Relaxed structures: amorphous Hf47La28Al25 oxynitride with 35% N

A learned potential made each cell by melting and quenching, and DFT then relaxed it at 0 K.

A cell of the glass, with its volume free (Al10Hf19La11N21O38), relaxed in r2SCAN+rVV10:
99
Lattice="11.1752 0 0 0 11.1752 0 0 0 11.1752" pbc="T T T"
Al 4.274 5.188 0.056
Al 8.554 8.34 0.379
Hf 8.002 5.316 0.829
N 3.179 6.39 0.823
Hf 5.872 10.8 1.049
O 4.321 3.832 1.113
O 5.318 8.371 1.09
Al 0.228 3.775 1.237
La 0.307 6.961 1.224
La 10.018 11.074 1.236
N 3.726 10.403 1.253
O 9.816 4.597 1.424
Al 3.433 8.221 1.364
N 7.713 9.829 1.388
O 6.081 1.49 1.659
O 10.978 2.191 1.801
N 8.1 7.126 1.765
O 11.02 9.135 2.038
Al 5.621 3.086 2.088
O 7.084 4.101 2.127
N 1.394 4.553 2.435
Hf 3.422 5.163 2.636
Hf 7.029 8.545 2.79
N 2.7 8.296 3.099
O 4.932 6.45 3.286
La 8.96 3.043 3.393
O 5.619 10.045 3.413
Hf 3.534 10.356 3.369
O 4.708 3.704 3.542
Al 0.847 8.909 3.5
O 9.666 0.802 3.56
La 1.331 1.785 3.575
O 0.071 7.082 3.558
O 1.491 10.67 3.562
O 3.693 1.164 3.692
Hf 0.775 5.353 4.252
O 8.28 9.364 4.335
N 2.739 5.656 4.661
Hf 3.957 7.535 4.726
N 6.972 2.757 4.787
La 6.438 5.19 4.865
Hf 4.711 2.256 5.042
N 11.048 3.569 4.994
O 8.742 5.222 5.045
O 11.141 9.185 5.141
Hf 9.868 10.817 5.082
N 6.103 7.876 5.281
O 3.644 9.496 5.368
La 9.311 7.549 5.572
Hf 6.532 10.04 5.578
O 0.338 0.724 5.787
N 2.737 2.677 5.779
O 5.593 0.729 6.064
O 11.103 6.05 6.052
Al 9.858 4.477 6.209
Hf 3.201 4.714 6.423
N 8.329 11.131 6.356
Hf 7.621 1.858 6.489
O 5.053 3.924 6.483
Hf 0.867 2.538 6.602
O 3.963 6.711 6.729
La 1.689 10.088 6.844
O 9.302 2.918 6.946
Hf 5.695 7.636 7.374
N 6.258 9.596 7.531
N 1.597 4.402 7.666
Al 0.479 5.863 7.714
N 6.921 6.046 7.657
N 9.387 8.019 7.933
O 9.998 5.169 8.02
O 6.881 2.068 8.327
N 0.031 10.207 8.386
La 4.942 0.465 8.466
N 1.25 7.261 8.524
N 0.817 1.949 8.589
La 5.932 4.122 8.876
Hf 8.485 6.407 8.931
La 8.19 10.275 8.854
O 3.03 10.426 8.902
O 3.907 2.453 9.287
Hf 10.854 8.446 9.252
Al 0.056 0.505 9.415
La 9.68 3.154 9.443
Hf 2.12 3.326 9.385
O 4.692 7.737 9.399
O 3.532 5.088 9.628
Hf 2.814 7.107 9.787
O 9.575 0.926 9.968
N 8.034 4.644 10.041
O 7.419 7.929 10.162
O 6.13 10.903 10.282
O 0.736 3.939 10.741
O 9.814 6.944 10.68
O 9.675 9.443 10.692
Al 5.821 7.562 10.78
Hf 2.469 10.384 10.816
O 0.853 0.287 11.005
O 5.897 5.802 11.08
N 1.97 8.475 11.083

A cell of the glass, with its volume free (Al10Hf19La11N21O38), relaxed in r2SCAN+rVV10:
99
Lattice="11.0749 0 0 0 11.0749 0 0 0 11.0749" pbc="T T T"
La 1.008 0.887 0.083
Hf 2.237 4.417 0.078
N 7.15 9.576 0.2
O 3.159 6.296 0.266
Hf 2.355 8.304 0.325
O 7.089 3.636 0.426
Hf 8.206 7.908 0.721
Hf 5.106 3.033 0.845
La 5.008 10.49 0.827
Hf 8.812 4.595 0.924
O 9.786 10.771 1.156
O 0.899 5.067 1.394
N 3.133 3.187 1.45
O 9.627 6.434 1.499
O 4.178 8.414 1.501
O 9.833 3.026 1.72
La 5.404 6.485 1.725
La 8.178 1.427 1.946
N 5.392 1.404 2.116
N 1.448 8.424 2.2
N 1.154 1.041 2.464
N 5.122 4.415 2.757
O 7.705 7.849 2.796
Hf 3.154 1.544 2.943
O 7.891 4.743 2.923
Hf 0.904 6.463 2.852
Al 3.274 4.476 2.988
O 3.523 10.541 3.065
La 11.04 10.143 3.163
Hf 0.258 2.654 3.318
Hf 3.292 8.508 3.362
N 2.824 6.251 3.477
Hf 8.978 6.366 3.565
O 9.534 1.399 3.827
N 2.196 3.263 3.838
Al 5.716 1.046 3.901
Al 6.532 4.049 3.879
O 5.226 7.722 3.933
O 10.712 4.991 3.983
N 10.561 7.697 4.067
O 6.336 10.478 4.176
O 6.859 2.325 4.322
Hf 6.925 8.607 4.68
N 4.212 1.599 4.938
O 2.892 8.913 5.295
N 0.475 1.882 5.371
N 8.199 6.779 5.426
Al 9.686 2.081 5.487
N 6.34 4.57 5.652
O 8.608 9.537 5.742
Hf 2.383 2.744 5.821
Al 10.734 4.812 5.793
La 4.634 6.291 5.91
Hf 9.99 7.899 5.958
N 9.277 3.762 6.172
O 1.337 4.426 6.274
La 4.476 10.565 6.264
Hf 5.737 2.716 6.413
Al 7.946 5.133 6.419
O 5.911 8.595 6.43
O 0.413 9.144 6.569
O 6.625 0.706 6.678
O 9.317 1.018 6.839
Al 2.063 8.509 6.791
Al 8.098 10.854 6.778
O 3.933 3.749 7.001
N 10.8 6.299 7.019
N 2.761 6.927 7.338
La 0.527 0.283 7.384
Al 1.448 5.71 7.44
O 2.134 1.802 7.652
O 4.614 1.39 7.775
O 2.638 9.897 7.764
O 8.121 5.36 8.207
N 6.706 2.973 8.328
N 5.429 6.238 8.32
O 7.876 10.373 8.466
La 9.104 2.93 8.607
Hf 6.32 0.965 8.947
Hf 3.599 2.719 8.87
La 6.478 8.293 8.881
O 5.162 10.294 8.938
O 1.741 5.13 9.108
Hf 3.595 6.324 9.217
Al 3.489 9.825 9.275
Hf 6.445 4.88 9.41
O 10.456 0.502 9.455
La 10.397 6.501 9.488
O 4.042 8.204 9.789
O 1.146 7.718 9.985
O 1.962 2.671 10.099
N 4.402 4.341 10.12
O 9.348 8.474 10.179
O 4.891 1.624 10.345
O 9.785 4.362 10.289
Hf 8.894 10.51 10.328
O 7.852 1.203 10.368
N 2.678 10.321 10.816
N 7.237 6.368 10.934

A cell of the glass, with its volume free (Al10Hf18La12N20O39), relaxed in r2SCAN+rVV10:
99
Lattice="11.0192 0 0 0 11.0192 0 0 0 11.0192" pbc="T T T"
Al 9.433 6.577 0.025
O 8.637 3.501 0.253
N 8.15 0.423 0.6
La 0.948 8.762 0.564
O 5.309 1.012 0.792
Al 1.342 5.568 0.842
N 4.531 7.124 0.758
N 3.137 10.017 0.761
O 10.531 5.39 0.865
Hf 6.808 7.581 1.062
N 8.951 7.942 1.172
Al 9.968 3.757 1.427
O 5.219 4.183 1.513
O 2.456 4.416 1.584
O 10.861 10.427 1.566
O 10.807 2.269 1.722
La 7.082 2.377 1.699
O 2.962 1.58 1.863
N 1.691 6.905 2.147
Al 3.537 7.246 2.407
O 6.913 6.148 2.486
O 6.324 8.944 2.467
La 8.615 9.999 2.633
La 4.652 10.638 2.646
Hf 3.659 3.257 2.653
O 8.784 3.794 2.816
La 0.994 0.724 3.053
Al 5.76 5.001 3.174
La 9.246 6.417 3.294
O 6.877 0.662 3.433
O 0.197 4.623 3.399
N 4.068 5.787 3.606
O 3.663 8.632 3.598
N 5.407 3.159 3.854
Hf 1.893 5.53 3.899
N 8.308 8.186 4.287
O 3.089 0.312 4.43
Hf 9.897 3.416 4.492
O 2.751 3.597 4.478
O 0.836 9.581 4.486
La 5.925 7.673 4.709
O 6.444 5.318 4.88
N 0.097 1.865 4.993
Hf 6.509 1.851 5.015
Hf 2.737 9.554 5.282
N 9.443 5.156 5.507
O 9.391 10.517 5.523
N 8.361 2.402 5.669
Hf 4.504 4.377 5.693
O 1.586 6.188 5.736
Al 8.442 9.035 5.835
Al 11.009 9.513 6.045
O 4.35 8.714 6.174
Al 10.005 1.027 6.252
La 2.097 1.922 6.276
Hf 7.679 4.675 6.415
O 5.96 0.625 6.492
O 6.908 9.025 6.65
N 6.005 3.305 6.745
O 4.769 6.118 6.737
O 0.483 0.009 6.901
O 9.786 8.435 6.894
O 1.472 8.712 6.875
O 3.225 10.75 7.1
La 10.564 6.043 7.275
N 3.28 3.733 7.422
O 0.563 3.715 7.549
O 7.434 6.385 7.523
Hf 5.264 10.001 7.492
Hf 7.561 1.688 7.783
La 2.815 6.922 7.752
N 9.55 1.39 8.062
Al 5.823 6.513 8.147
N 8.703 4.102 8.223
Al 10.182 3.062 8.418
Hf 1.603 10.326 8.482
O 7.211 10.765 8.543
Hf 4.924 3.274 8.622
O 5.025 8.026 8.643
La 8.806 8.915 9.079
Hf 1.892 3.505 9.259
N 1.84 1.124 9.441
N 5.473 5.114 9.373
O 2.471 8.648 9.439
N 6.653 2.319 9.539
O 10.175 7.056 9.54
O 4.592 10.759 9.462
O 10.903 9.886 9.597
Hf 7.553 4.308 9.822
O 11.016 3.209 9.992
N 2.157 5.458 10.134
N 3.706 3.044 10.287
Hf 6.578 0.22 10.426
Hf 4.249 8.822 10.508
O 7.742 6.184 10.631
La 10.321 1.012 10.728
O 6.368 9.135 10.71
Hf 3.373 0.98 10.841
Hf 4.094 5.101 10.999

A cell of the glass, with its volume free (Al10Hf19La11N21O38), relaxed in r2SCAN+rVV10:
99
Lattice="11.2701 0 0 0 11.2701 0 0 0 11.2701" pbc="T T T"
O 10.642 8.824 0.119
La 4.121 4.696 0.296
Al 7.158 2.638 0.386
Al 10.202 7.14 0.42
N 4.141 9.107 0.469
O 5.368 2.681 0.844
O 10.946 0.599 0.908
N 7.643 4.297 0.897
Hf 0.779 4.326 1.02
N 8.546 7.1 1.199
Hf 7.155 10.774 1.152
O 2.677 0.705 1.256
N 7.891 1.441 1.612
O 11.013 6.013 1.581
N 1.594 9.08 1.632
Hf 5.036 7.695 1.789
Hf 11.051 9.981 1.782
O 2.477 3.52 1.881
O 8.921 10.302 2.02
O 5.45 0.12 2.125
Hf 3.212 10.171 2.057
N 6.493 9.063 2.237
N 10.955 2.985 2.546
Hf 9.732 1.302 2.581
Hf 1.436 1.689 2.616
N 4.324 5.828 2.661
La 9.066 5.024 2.816
Hf 8.339 8.438 2.883
La 1.289 7.221 3.034
La 6.246 2.39 3.213
O 10.433 8.587 3.225
N 0.228 0.121 3.366
N 3.925 8.512 3.477
Hf 3.34 4.223 3.759
Hf 5.674 10.36 4
N 3.429 11.107 4.088
O 8.626 6.937 4.19
O 7.582 4.127 4.262
N 2.006 2.625 4.394
Al 4.205 6.835 4.445
O 9.257 1.312 4.568
O 2.533 5.806 4.598
N 7.521 9.487 4.683
O 11.209 6.297 4.758
N 4.942 3.757 4.877
N 6.343 0.784 4.993
O 5.915 6.713 5.044
Al 0.187 10.539 5.037
N 1.053 8.808 5.128
Al 6.351 4.981 5.188
Hf 2.999 9.287 5.245
Hf 10.095 7.833 5.378
Hf 2.784 1.127 5.523
La 0.013 2.895 5.727
Hf 8.194 11.268 5.706
O 9.961 9.985 5.839
O 0.885 0.634 6.007
O 5.139 9.628 6.001
N 3.457 7.485 6.104
Hf 6.792 8.336 6.222
Hf 1.486 6.619 6.319
O 0.925 4.74 6.734
La 5.909 2.49 6.912
O 6.756 4.78 6.926
O 8.383 7.284 6.907
O 3.002 10.671 6.911
O 3.574 2.122 7.089
O 11.067 7.433 7.172
O 8.016 1.324 7.312
O 7.514 9.928 7.455
Al 4.68 10.304 7.56
Al 3.951 7.448 7.838
Al 7.236 6.176 7.899
N 5.818 7.431 8.149
O 0.883 2.54 8.219
O 2.408 6.628 8.35
O 5.443 0.354 8.373
Al 2.583 2.201 8.53
Al 2.302 10.291 8.516
La 9.931 8.643 8.793
N 3.795 9.148 8.818
Hf 7.539 0.166 8.899
O 0.8 9.662 9.049
La 0.719 4.94 9.08
O 2.423 0.585 9.326
O 8.124 5.86 9.33
O 9.393 10.979 9.436
O 3.512 3.008 9.787
La 11.236 1.009 9.95
O 10.743 6.708 10.062
Hf 5.401 8.565 10.115
O 6.987 1.664 10.189
O 6.747 10.078 10.494
La 1.852 7.999 10.658
La 4.398 1.056 10.814
O 0.109 3.339 10.771
N 1.987 5.628 11.229
Hf 7.468 5.982 11.171
N 5.565 6.794 11.19

A cell of the glass, with its volume free (Al10Hf20La11N21O40), relaxed in r2SCAN+rVV10:
102
Lattice="11.2928 0 0 0 11.2928 0 0 0 11.2928" pbc="T T T"
Al 9.911 6.558 0.011
N 1.085 2.765 0.162
N 11.284 5.298 0.232
Hf 10.288 3.419 0.414
O 6.382 4.942 0.363
O 8.336 2.434 0.541
Hf 1.547 7.119 0.49
Hf 2.364 10.171 0.567
N 3.792 7.308 0.717
N 0.706 0.117 0.827
O 7.002 7.591 0.776
Hf 7.38 0.592 0.996
O 8.965 4.909 1.069
Al 7.533 3.934 1.238
O 3.719 4.108 1.163
Hf 5.239 8.616 1.254
La 10.381 9.728 1.524
O 9.634 7.349 1.606
N 1.241 8.857 1.579
N 3.002 1.722 1.909
O 5.779 1.475 2.078
Hf 0.959 1.668 2.109
N 3.908 10.032 2.139
O 6.714 10.299 2.233
O 1.443 6.333 2.337
O 10.579 2.927 2.383
Al 4.262 0.547 2.453
O 8.834 0.553 2.626
Al 3.338 3.397 2.706
Hf 7.874 7.457 2.738
O 7.375 3.559 2.93
La 10.752 5.366 2.857
O 5.842 8.025 3.208
O 1.83 3.901 3.404
Al 6.119 2.503 3.525
La 1.925 8.104 3.682
N 8.89 8.896 3.682
O 4.6 3.293 3.899
Hf 7.927 10.564 3.944
O 8.455 6.132 4.062
O 4.388 0.329 4.198
Hf 4.948 9.667 4.153
O 0.558 1.324 4.279
La 9.218 2.294 4.293
O 0.229 9.1 4.741
Al 1.89 4.947 4.832
N 6.86 1.768 5.018
N 0.259 5.799 5.1
O 3.088 6.128 5.291
O 3.578 8.881 5.296
O 9.032 0.146 5.546
N 6.494 10.07 5.476
La 9.824 7.574 5.603
Al 0.917 2.296 5.752
La 4.046 1.865 5.944
O 2.129 3.585 6.014
O 10.714 3.14 6.068
La 6.764 5.134 6.106
Al 3.82 7.415 6.247
La 11.179 10.735 6.219
Al 10.909 4.859 6.532
N 5.554 7.018 6.579
Hf 7.117 0.6 6.657
O 9.158 5.259 6.778
O 1.406 1.063 6.938
N 5.105 3.729 7.058
Hf 6.432 8.785 7.088
O 8.29 8.125 7.28
N 5.314 1.035 7.707
O 11.073 8.739 7.663
La 3.313 4.859 7.795
O 2.894 7.389 7.799
O 7.905 1.944 7.954
O 4.778 9.368 8.201
N 0.134 5.493 8.255
O 7.193 10.396 8.383
O 7.269 4.417 8.585
O 10.118 0.114 8.743
Hf 5.978 2.874 8.691
Hf 9.175 4.872 8.787
Hf 0.934 7.626 8.826
O 2.17 3.026 9.142
La 9.185 9.071 9.251
La 0.879 1.045 9.443
Hf 5.334 11.12 9.378
Hf 8.716 1.311 9.642
Hf 3.966 8.116 9.559
N 10.027 3.031 9.663
O 5.492 6.64 9.834
O 4.528 3.659 9.947
Hf 0.981 4.525 9.892
N 8.649 6.462 9.96
N 2.508 5.912 10.077
N 2.202 8.949 10.123
N 6.58 1.141 10.348
O 3.404 0.599 10.406
N 11.051 7.858 10.491
Al 7.024 6.378 10.738
O 5.117 9.511 10.734
Hf 3.16 2.504 11.12
O 8.775 10.905 11.124
Hf 4.339 5.491 11.178

A cell of the glass, with its volume free (Al10Hf19La11N21O38), relaxed in r2SCAN+rVV10:
99
Lattice="11.0928 0 0 0 11.0928 0 0 0 11.0928" pbc="T T T"
La 2.701 0.713 0.135
La 9.91 1.568 0.211
La 2.144 4.447 0.333
O 10.514 4.427 0.276
Hf 5.223 9.541 0.341
La 6.093 2.889 0.453
N 1.313 6.966 0.482
O 3.208 9.31 0.543
O 6.816 5.311 0.71
O 5.253 7.479 0.677
O 7.345 9.376 0.653
O 4.813 0.364 1.135
O 1.072 2.182 1.246
La 0.079 9.165 1.33
O 3.972 3.434 1.399
O 8.478 2.673 1.791
N 9.593 10.996 2.149
La 3.23 7.56 2.174
Al 8.086 9.917 2.211
O 7.015 0.166 2.475
O 9.733 6.905 2.55
La 6.878 6.766 2.633
Al 5.333 0.013 2.736
La 9.807 4.494 2.682
O 1.498 10.752 2.671
O 2.458 5.296 2.796
O 5.014 9.319 2.802
Al 3.674 4.018 3.077
Hf 1.011 1.564 3.183
Hf 8.492 1.345 3.338
O 5.238 4.751 3.434
N 1.284 7.981 3.546
O 7.833 8.827 3.587
O 2.632 2.655 3.715
O 6.639 2.272 3.8
O 7.878 5.015 3.827
N 10.307 2.352 3.975
Al 10.617 7.466 3.981
O 4.783 0.289 4.319
Al 6.545 3.972 4.275
Hf 1.103 9.846 4.468
N 4.027 7.314 4.664
Hf 2.134 6.178 4.78
O 10.282 9.075 4.806
Hf 4.789 9.308 4.901
O 11.074 6.156 5.092
O 7.862 0.272 5.244
N 1.276 0.806 5.179
O 3.082 4.482 5.358
Al 2.509 2.806 5.55
N 2.819 9.698 5.6
Hf 5.915 1.404 5.685
Hf 8.311 9.339 5.708
O 6.339 3.421 5.925
Hf 10.674 1.861 5.985
N 6.45 8.21 5.976
Al 5.062 6.907 6.163
Al 2.702 0.312 6.349
N 3.835 1.854 6.47
O 9.209 7.647 6.689
O 5.143 10.59 6.656
N 1.038 3.044 6.819
N 2.076 6.623 6.754
Al 2.569 8.384 6.826
O 9.036 2.544 7.044
O 10.213 0.176 7.097
N 5.765 5.619 7.237
Hf 0.076 7.067 7.215
Hf 7.573 6.708 7.523
O 4.183 8.019 7.502
N 6.439 1.559 7.769
La 3.35 4.819 7.841
N 1.013 8.848 7.816
N 7.837 9.886 7.806
Hf 6.856 3.735 7.886
Hf 5.886 9.215 7.975
Hf 8.392 0.862 8.125
N 2.303 0.403 8.229
Al 1.621 2.141 8.344
N 8.345 5.063 8.252
Hf 4.581 0.899 8.418
La 10.24 3.876 8.714
Hf 0.333 10.626 8.68
N 0.289 6.032 8.914
N 6.85 7.65 9.245
O 0.167 1.663 9.259
O 2.246 3.395 9.384
N 4.984 10.184 9.547
O 5.759 4.142 9.559
O 8.302 2.311 9.679
O 9.391 10.888 9.705
La 2.434 7.99 9.788
Hf 8.298 9.138 9.927
O 3.746 5.988 9.969
O 4.415 1.861 10.076
Hf 5.807 6.113 10.269
N 9.829 8.2 10.614
O 0.926 10.318 10.589
Hf 10.677 6.393 10.758
